GaZn2SbSO5 (P1)

GaZn2SbSO5 was modelled from ScZn2SbO6 (R3; itself a constructed crystal) by replacing 16.7% of the O by S in an ordered pattern, then replacing Sc by Ga.

Our DFT code relaxed the cell in r2SCAN, with our DFT code's soft PAW datasets, plane waves to 500 eV, Gaussian smearing of 0.02 eV. That geometry also served for the hybrid HSE06 (VASP). A copy was also relaxed with PBEsol (our DFT code).

Computing times, on virtual CPUs of a shared AMD EPYC server
Method | k-points | One run
r2SCAN (our DFT code) | 6×6×6 | 2 min on 1 CPU
PBEsol (our DFT code) | 6×6×6 | 82 s on 1 CPU
r2SCAN+D3(BJ) (our DFT code) | 6×6×6 | 76 s on 1 CPU
HLE17 (VASP) | 6×6×6 | not given
PBE0 (VASP) | 3×3×3 | not given
HSE06 (VASP) | 3×3×3 | not given
One run is the wall time to compute the 10-atom cell from scratch, at fixed geometry with those k-points, plus any analysis of its bands, orbitals and charges, which differs between methods.

Spin-orbit coupling is left out of the properties listed below, though the crystal holds Sb. The formation energy's elemental references include the S8 molecule.

data_GaZn2SbSO5
_symmetry_space_group_name_H-M 'P1'
_symmetry_Int_Tables_number 1
_cell_length_a 5.309
_cell_length_b 5.32
_cell_length_c 5.61
_cell_angle_alpha 97.18
_cell_angle_beta 115.96
_cell_angle_gamma 113.13
loop_
_atom_site_label
_atom_site_fract_x
_atom_site_fract_y
_atom_site_fract_z
S1 0.7565 0.5676 0.6367
O1 0.4313 0.9146 0.5809
O2 0.0986 0.1894 0.6389
O3 0.9851 0.3243 0.1298
O4 0.4354 0.0477 0.1202
O5 0.6838 0.6683 0.1151
Ga1 0.6455 0.8848 0.3817
Zn1 0.0147 0.9698 0.0614
Zn2 0.1167 0.5301 0.5266
Sb1 0.5485 0.2614 0.8828

Property | Method and value
Band gap (eV) | r2SCAN gives 1.07, HSE06 gives 1.85, PBEsol gives 0.48
Formation energy (eV/atom) | r2SCAN gives −1.411, PBEsol gives −1.285
Volume per atom (Å³) | r2SCAN gives 12.23, PBEsol gives 12.25
Bulk modulus (GPa) | PBEsol gives 127

In r2SCAN the valence edge is mainly S p and O p. PBE0 typically makes a semiconductor's gap 0.5 eV too wide. The hybrid PBE0 in the program VASP disagrees on the band gap, giving 2.53 eV.

At 0 K, r2SCAN finds no imaginary vibration at the zone centre.